Relaxed crystal structures

Hf6AlP2 (I4/mmm), relaxed in r2SCAN+rVV10:
{"group": "I4/mmm", "cell": {"a": 3.568, "c": 28.427}, "sites": [["Hf", "4e", 0, 0, 0.1151], ["Hf", "4e", 0, 0, 0.2934], ["Hf", "4e", 0, 0, 0.4453], ["Al", "2a", 0, 0, 0], ["P", "4e", 0, 0, 0.2042]]}

Hf6AlP2 (Pnnm), relaxed in r2SCAN+rVV10:
{"group": "Pnnm", "cell": {"a": 12.631, "b": 15.343, "c": 3.539}, "sites": [["Hf", "4g", 0.1525, 0.0271, 0], ["Hf", "4g", 0.0953, 0.2549, 0], ["Hf", "4g", 0.5763, 0.0741, 0], ["Hf", "4g", 0.4756, 0.3942, 0], ["Hf", "4g", 0.8147, 0.2154, 0], ["Hf", "4g", 0.8792, 0.4145, 0], ["P", "4g", 0.4427, 0.212, 0], ["Al", "4g", 0.2435, 0.4109, 0], ["P", "4g", 0.6855, 0.3483, 0]]}

Hf6AlP2 (P-6), relaxed in r2SCAN+rVV10:
{"group": "P-6", "cell": {"a": 7.256, "c": 3.636}, "sites": [["Hf", "3j", 0.2558, 0.0023, 0], ["Hf", "3k", 0.6057, 0.015, 0.5], ["P", "1b", 0, 0, 0.5], ["Al", "1c", "1/3", "2/3", 0], ["P", "1e", "2/3", "1/3", 0]]}

Hf2P (P-62m), relaxed in r2SCAN+rVV10:
{"group": "P-62m", "cell": {"a": 7.048, "c": 3.688}, "sites": [["Hf", "3f", 0.409, 0, 0], ["Hf", "3g", 0.7459, 0, 0.5], ["P", "1a", 0, 0, 0], ["P", "2d", "1/3", "2/3", 0.5]]}

Hf6AlP2 (P-62c), relaxed in r2SCAN+rVV10:
{"group": "P-62c", "cell": {"a": 7.219, "c": 7.354}, "sites": [["Hf", "6h", 0.256, 0.0036, 0.25], ["Hf", "6g", 0.5975, 0, 0], ["P", "2a", 0, 0, 0], ["Al", "2c", "1/3", "2/3", 0.25], ["P", "2d", "2/3", "1/3", 0.25]]}

Hf6AlP2 (P-62m), relaxed in r2SCAN+rVV10:
{"group": "P-62m", "cell": {"a": 7.211, "c": 7.371}, "sites": [["Hf", "3f", 0.2516, 0, 0], ["Hf", "3g", 0.2556, 0, 0.5], ["Hf", "6i", 0.5968, 0, 0.255], ["P", "2e", 0, 0, 0.2525], ["Al", "2c", "1/3", "2/3", 0], ["P", "2d", "1/3", "2/3", 0.5]]}

Hf6AlP2 (Pnma), relaxed in r2SCAN+rVV10:
{"group": "Pnma", "cell": {"a": 21.643, "b": 3.534, "c": 8.766}, "sites": [["Hf", "4c", 0.2911, 0.25, 0.0897], ["Hf", "4c", 0.616, 0.25, 0.0588], ["Hf", "4c", 0.9535, 0.25, 0.0604], ["Hf", "4c", 0.3292, 0.25, 0.6677], ["Hf", "4c", 0.6487, 0.25, 0.665], ["Hf", "4c", 0.9917, 0.25, 0.6713], ["P", "4c", 0.0764, 0.25, 0.1498], ["P", "4c", 0.415, 0.25, 0.1485], ["Al", "4c", 0.7472, 0.25, 0.1269]]}

Hf6AlP2 (I4/mcm), relaxed in r2SCAN+rVV10:
{"group": "I4/mcm", "cell": {"a": 6.469, "c": 15.687}, "sites": [["Hf", "8h", 0.1594, 0.6594, 0], ["Hf", "16l", 0.1566, 0.6566, 0.3354], ["Al", "4a", 0, 0, 0.25], ["P", "8f", 0, 0, 0.0894]]}

Hf6AlP2 (C2/c), relaxed in r2SCAN+rVV10:
{"group": "C2/c", "cell": {"a": 8.317, "b": 6.461, "c": 15.752, "beta": 129.11}, "sites": [["Hf", "8f", 0.1521, 0.6644, 0.0502], ["Hf", "8f", 0.168, 0.6523, 0.3901], ["Hf", "8f", 0.1525, 0.6556, 0.718], ["Al", "4e", 0, -0.0049, 0.25], ["P", "8f", -0.0004, -0.0021, 0.0921]]}

Hf6AlP2 (P4/ncc), relaxed in r2SCAN+rVV10:
{"group": "P4/ncc", "origin": 2, "cell": {"a": 6.458, "c": 15.748}, "sites": [["Hf", "8f", 0.0936, 0.9064, 0.25], ["Hf", "16g", 0.0855, 0.9019, 0.5823], ["Al", "4c", 0.25, 0.25, 0.1649], ["P", "4c", 0.25, 0.25, 0.0084], ["P", "4c", 0.25, 0.25, 0.3249]]}

Hf6AlP2 (Fddd), relaxed in r2SCAN+rVV10:
{"group": "Fddd", "origin": 1, "cell": {"a": 15.793, "b": 9.095, "c": 18.357}, "sites": [["Hf", "16g", 0, 0, 0.0796], ["Hf", "32h", 0.3325, 0.0028, 0.078], ["Hf", "16f", 0, 0.3241, 0], ["Hf", "32h", 0.3332, 0.3289, 0.0041], ["Al", "16g", 0, 0, 0.3747], ["P", "32h", 0.3299, -0.0124, 0.3766]]}

Hf6AlP2 (I222), relaxed in r2SCAN+rVV10:
{"group": "I222", "cell": {"a": 19.453, "b": 6.477, "c": 5.198}, "sites": [["Hf", "8k", 0.0508, 0.6619, 0.2489], ["Hf", "8k", 0.388, 0.6539, 0.251], ["Hf", "8k", 0.7184, 0.655, 0.25], ["P", "2a", 0, 0, 0], ["P", "2c", 0, 0, 0.5], ["Al", "4e", 0.3345, 0, 0], ["P", "4f", 0.3342, 0, 0.5]]}

Hf6AlP2 (P21/c), relaxed in r2SCAN+rVV10:
{"group": "P2_1/c", "cell": {"a": 5.265, "b": 9.133, "c": 15.751, "beta": 119.87}, "sites": [["Hf", "4e", 0.3166, -0.0062, 0.0522], ["Hf", "4e", 0.3223, 0.0079, 0.388], ["Hf", "4e", 0.3059, -0.0013, 0.7183], ["Hf", "4e", -0.0011, 0.1532, 0.1667], ["Hf", "4e", -0.0125, 0.1579, 0.498], ["Hf", "4e", 0.0153, 0.161, 0.8372], ["Al", "4e", 0.5, 0.2523, 0.1663], ["P", "4e", 0.5004, 0.2506, 0.0091], ["P", "4e", 0.5011, 0.251, 0.3246]]}

Hf6AlP2 (Ibam), relaxed in r2SCAN+rVV10:
{"group": "Ibam", "cell": {"a": 19.436, "b": 6.43, "c": 5.264}, "sites": [["Hf", "8j", 0.0559, 0.6473, 0], ["Hf", "8j", 0.3816, 0.6615, 0], ["Hf", "8j", 0.7204, 0.6613, 0], ["Al", "4a", 0, 0, 0.25], ["P", "8f", 0.3318, 0, 0.25]]}

Hf6AlP2 (P4/ncc), relaxed in r2SCAN+rVV10:
{"group": "P4/ncc", "origin": 2, "cell": {"a": 9.131, "c": 15.761}, "sites": [["Hf", "16g", 0.0008, 0.6525, 0.1669], ["Hf", "16g", 0.0067, 0.658, 0.4999], ["Hf", "16g", 0.0075, 0.1618, 0.6649], ["Al", "4a", 0.75, 0.25, 0.25], ["Al", "4c", 0.25, 0.25, 0.4174], ["P", "4c", 0.25, 0.25, 0.0737], ["P", "4c", 0.25, 0.25, 0.2595], ["P", "8e", 0.75, 0.25, 0.092]]}
